Relaxed surfaces of Zn8Ge4Si4BiP15 (P1)

Miller indices refer to the conventional cell with roughly a = 7.7 Å, b = 11.9 Å, c = 7.7 Å, alpha = 108.8°, beta = 90.0°, gamma = 108.8°. A slab's termination, or an adsorbate's site, needn't be the most stable one. Unless it was free, the lattice is the bulk crystal's, which may come from another functional.

A (-111) slab (3 Bi, 12 Ge, 45 P, 12 Si and 24 Zn atoms), relaxed in r2SCAN with the first 37 atoms held:
96
Lattice="10.9215 0 0 -0.006 11.9929 0 0 0 29.0476" pbc="T T F"
Zn 2.692 0.133 12.046
Zn 8.206 0.043 12.123
Zn 0.001 6.093 12.054
Zn 5.635 6.378 12.112
P 9.507 7.929 12.638
P 1.28 1.901 12.776
P 6.845 1.881 12.795
P 4.041 7.968 12.751
Ge 8.2 3.738 13.269
Ge 10.914 9.698 13.263
Ge 5.403 9.791 13.282
Ge 2.684 3.661 13.401
P 1.432 5.561 13.908
P 6.88 5.585 13.912
P 9.602 11.496 13.947
P 4.136 11.656 13.866
Si 8.116 7.412 14.352
Si 10.878 1.285 14.499
Si 5.459 1.372 14.521
Si 2.738 7.333 14.51
P 1.448 9.137 15.017
P 6.805 9.122 15.025
P 9.57 3.044 15.054
P 4.122 3.089 15.159
Zn 0.192 4.676 15.677
Zn 5.458 4.972 15.735
Zn 8.158 10.938 15.734
Zn 2.739 11.027 15.654
P 1.269 0.792 16.289
P 6.762 0.787 16.288
P 4.037 6.788 16.286
Bi 9.696 6.784 16.274
Zn 8.157 2.616 16.927
Zn 5.465 8.576 16.936
Zn 2.749 2.527 17.005
Zn 0.177 8.861 16.994
P 4.049 10.412 17.519
P 3.765 5.6 7.556
P 1.08 11.58 7.781
P 9.264 5.651 7.853
P 6.769 11.391 7.893
Ge 2.982 1.214 8.012
Zn 10.84 4.066 8.001
Zn 2.605 10.002 8.033
P 6.87 3.104 8.788
Ge 5.072 6.932 8.752
P 9.471 9.257 8.799
Ge 7.865 1.077 8.891
Ge 10.526 7.281 8.944
P 1.524 2.955 9.03
P 4.318 9.062 9.122
Si 2.672 4.89 9.347
Si 8.122 4.79 9.646
Si 10.875 10.873 9.602
Si 5.536 10.943 9.654
P 6.882 6.65 10.138
P 4.041 0.547 10.155
P 1.403 6.621 10.184
P 9.625 0.649 10.301
Zn 5.68 2.133 10.678
Zn 8.195 8.575 10.735
Zn 0.032 2.527 10.865
Zn 2.688 8.502 10.874
Bi 4.24 4.268 11.338
P 9.48 4.319 11.404
P 1.263 10.318 11.395
P 6.753 10.307 11.445
P 6.741 4.367 17.618
P 9.469 10.435 17.624
P 1.351 4.344 17.688
Ge 5.422 0.19 18.121
Ge 10.825 0.272 18.118
Ge 2.717 6.22 18.142
Ge 8.186 6.04 18.332
P 6.928 7.981 18.707
P 4.175 2.051 18.8
P 9.542 2.08 18.836
P 1.539 8.142 18.885
Si 8.185 9.73 19.383
Si 2.904 9.931 19.359
Si 5.587 3.768 19.484
Si 10.884 3.855 19.475
P 1.446 11.63 19.835
P 4.236 5.653 19.88
P 6.718 11.412 19.958
P 9.489 5.474 20.189
Zn 10.555 7.538 20.168
Zn 2.432 1.733 20.282
Zn 7.687 1.718 20.327
Zn 5.324 7.713 20.334
Zn 10.743 10.539 20.917
Zn 2.651 4.568 21.034
P 9.144 9.094 21.301
P 0.981 3.172 21.385
P 6.498 3.34 21.36
Bi 4.748 10.137 21.391

A (100) slab (2 Bi, 8 Ge, 30 P, 8 Si and 16 Zn atoms), relaxed in r2SCAN with the first 24 atoms held:
64
Lattice="7.7319 0 0 -3.833 11.3796 0 0 0 28.5738" pbc="T T F"
Zn -3.582 11.151 11.7
Ge -0.06 11.268 11.752
P 1.959 1.249 12.291
Bi 5.928 1.266 12.295
Zn -1.925 8.114 12.677
Si 1.927 8.209 12.698
P 0.029 9.374 13.127
P 3.832 9.35 13.178
Ge 0.021 5.022 13.56
Zn 3.849 5.008 13.555
P 1.919 6.333 13.98
P -1.914 6.21 14.076
Si 1.931 1.834 14.497
Zn 5.797 1.974 14.801
P 0.121 3.135 14.953
P 3.758 3.108 14.983
Zn 0.003 10.049 15.408
Ge 3.892 10.068 15.412
P -1.931 11.362 15.805
P 1.962 11.319 15.933
Si -1.938 6.843 16.242
Zn 1.912 6.915 16.295
P -0.114 8.076 16.746
P 3.955 8.085 16.68
P 0.035 6.004 7.436
Ge -0.101 1.345 7.666
Zn 5.784 4.786 7.719
P 3.682 5.944 7.658
Si 1.769 4.787 7.818
P 1.75 2.681 8.48
Zn 3.752 1.589 8.623
P 5.809 2.633 8.606
Si -2.064 9.589 9.196
P 3.904 10.905 9.331
P -0.161 10.751 9.428
Zn 1.948 9.687 9.484
Zn 0.017 6.4 9.822
Ge 3.835 6.414 9.927
P -1.955 7.675 10.324
P 1.929 7.638 10.512
Si 5.806 3.36 10.752
Zn 1.918 3.185 10.86
P -0.034 4.5 11.263
P 3.91 4.481 11.251
Zn -0.027 3.799 17.249
Ge 3.791 3.755 17.241
P 5.709 5.062 17.63
P 1.894 5.048 17.715
Zn 1.928 0.428 18.184
Si 5.851 0.524 18.165
P 3.911 1.726 18.487
P -0.04 1.786 18.556
Zn 4.363 8.504 18.951
Ge -0.213 8.647 19.019
P -1.861 10.082 19.746
Si 1.765 5.77 19.888
Zn 5.546 5.778 19.977
Bi 1.965 9.848 20.14
Ge -0.24 3.129 20.433
P -0.132 6.855 20.427
Zn 3.798 2.976 20.456
P 3.437 7.122 20.601
P 1.776 3.93 21.214
P 5.657 3.868 21.482

A (1-20) slab (2 Bi, 8 Ge, 30 P, 8 Si and 16 Zn atoms), relaxed in r2SCAN with the first 24 atoms held:
64
Lattice="7.7319 0 0 3.8526 15.7523 0 0 0 24.7387" pbc="T T F"
P 9.611 9.397 10.467
P 5.771 9.499 10.556
Si 5.779 11.745 10.685
Zn 9.634 11.742 10.865
P 3.839 6.16 11.269
P 7.641 6.198 11.311
Zn 3.813 8.525 11.526
Ge 7.701 8.536 11.51
P 1.85 2.921 11.762
P 5.77 3.093 11.796
Si 5.737 5.315 12.179
Zn 1.884 5.259 12.259
P 7.807 15.509 12.48
P 11.443 15.527 12.516
Zn 3.856 2.115 12.758
Ge 7.631 2.096 12.776
Bi 5.882 12.336 13.18
P 9.645 12.326 13.194
Si 9.617 14.588 13.505
Zn 5.751 14.922 13.492
P 7.765 8.941 13.829
P 3.696 8.999 13.862
Ge 3.726 11.304 14.242
Zn 7.937 11.211 14.329
Bi 4.305 6.985 6.713
P 7.815 9.495 6.973
P 3.706 9.585 7.336
Ge 4.674 11.745 7.651
P 1.875 6.602 7.936
Zn 7.402 11.514 7.943
Si 9.503 8.856 8.31
Zn 5.919 9.093 8.289
P 7.757 3.143 8.363
P 3.709 3.308 8.505
P 5.766 0.061 8.958
P 1.96 0.205 9.119
Ge 3.662 5.521 9.07
Zn 7.96 5.203 9.216
Zn 5.74 2.371 9.408
Si 1.81 2.423 9.487
P 3.898 12.556 9.757
P 7.676 12.729 9.872
Zn 3.811 15.028 10.039
Ge 7.763 15.162 10.086
P 5.684 5.748 14.41
P 2.056 5.846 14.547
Zn 5.745 8.095 14.752
Si 9.544 8.062 14.832
Zn 7.76 4.899 14.964
P 7.793 2.557 15.154
P 3.799 2.671 15.171
Zn 5.756 1.5 15.61
Si 1.984 1.587 15.702
P 9.646 14.959 15.748
Ge 3.899 5.025 15.884
P 5.933 15.169 15.908
Zn 3.969 14.02 16.282
P 4.042 11.667 16.61
P 7.867 12.087 16.614
Si 6.153 10.761 16.781
P 8.885 8.478 17.023
P 6.629 8.651 16.993
Zn 9.666 10.636 17.015
Ge 7.831 14.416 17.237
